Relaxed crystal structures

YMoN3 (R3c), relaxed in r2SCAN:
{"group": "R3c", "cell": {"a": 5.551, "c": 13.929}, "sites": [["Y", "6a", 0, 0, 0], ["Mo", "6a", 0, 0, 0.2412], ["N", "18b", 0.4143, 0.0005, 0.9634]]}
